Relaxed crystal structures

NaGaF4 (I41/a), relaxed in r2SCAN0:
{"group": "I4_1/a", "origin": 2, "cell": {"a": 5.142, "c": 10.891}, "sites": [["Na", "4a", 0, 0.25, 0.125], ["Ga", "4b", 0, 0.25, 0.625], ["F", "16f", 0.1733, 0.0136, 0.7118]]}

SrZnF4 (I41/a), relaxed in r2SCAN0:
{"group": "I4_1/a", "origin": 2, "cell": {"a": 5.426, "c": 11.564}, "sites": [["Sr", "4a", 0, 0.25, 0.125], ["Zn", "4b", 0, 0.25, 0.625], ["F", "16f", 0.1649, -0.0022, 0.7105]]}

BaMgF4 (I41/a), relaxed in r2SCAN0:
{"group": "I4_1/a", "origin": 2, "cell": {"a": 5.62, "c": 12.311}, "sites": [["Ba", "4a", 0, 0.25, 0.125], ["Mg", "4b", 0, 0.25, 0.625], ["F", "16f", 0.1456, 0.0071, 0.7054]]}

CsBF4 (I41/amd), relaxed in r2SCAN0:
{"group": "I4_1/amd", "origin": 2, "cell": {"a": 5.374, "c": 14.034}, "sites": [["Cs", "4a", 0, 0.75, 0.125], ["B", "4b", 0, 0.25, 0.375], ["F", "16h", 0, 0.0376, 0.3181]]}

KBF4 (I41/a), relaxed in r2SCAN0:
{"group": "I4_1/a", "origin": 2, "cell": {"a": 5.03, "c": 12.542}, "sites": [["K", "4a", 0, 0.25, 0.125], ["B", "4b", 0, 0.25, 0.625], ["F", "16f", 0.043, 0.027, 0.6883]]}

LiBF4 (I41/a), relaxed in r2SCAN0:
{"group": "I4_1/a", "origin": 2, "cell": {"a": 4.09, "c": 15.311}, "sites": [["Li", "4a", 0, 0.25, 0.125], ["B", "4b", 0, 0.25, 0.625], ["F", "16f", 0.1909, 0.0431, 0.6761]]}

MgBeF4 (I41/a), relaxed in r2SCAN0:
{"group": "I4_1/a", "origin": 2, "cell": {"a": 4.506, "c": 10.426}, "sites": [["Mg", "4a", 0, 0.25, 0.125], ["Be", "4b", 0, 0.25, 0.625], ["F", "16f", 0.1632, -0.0072, 0.6966]]}
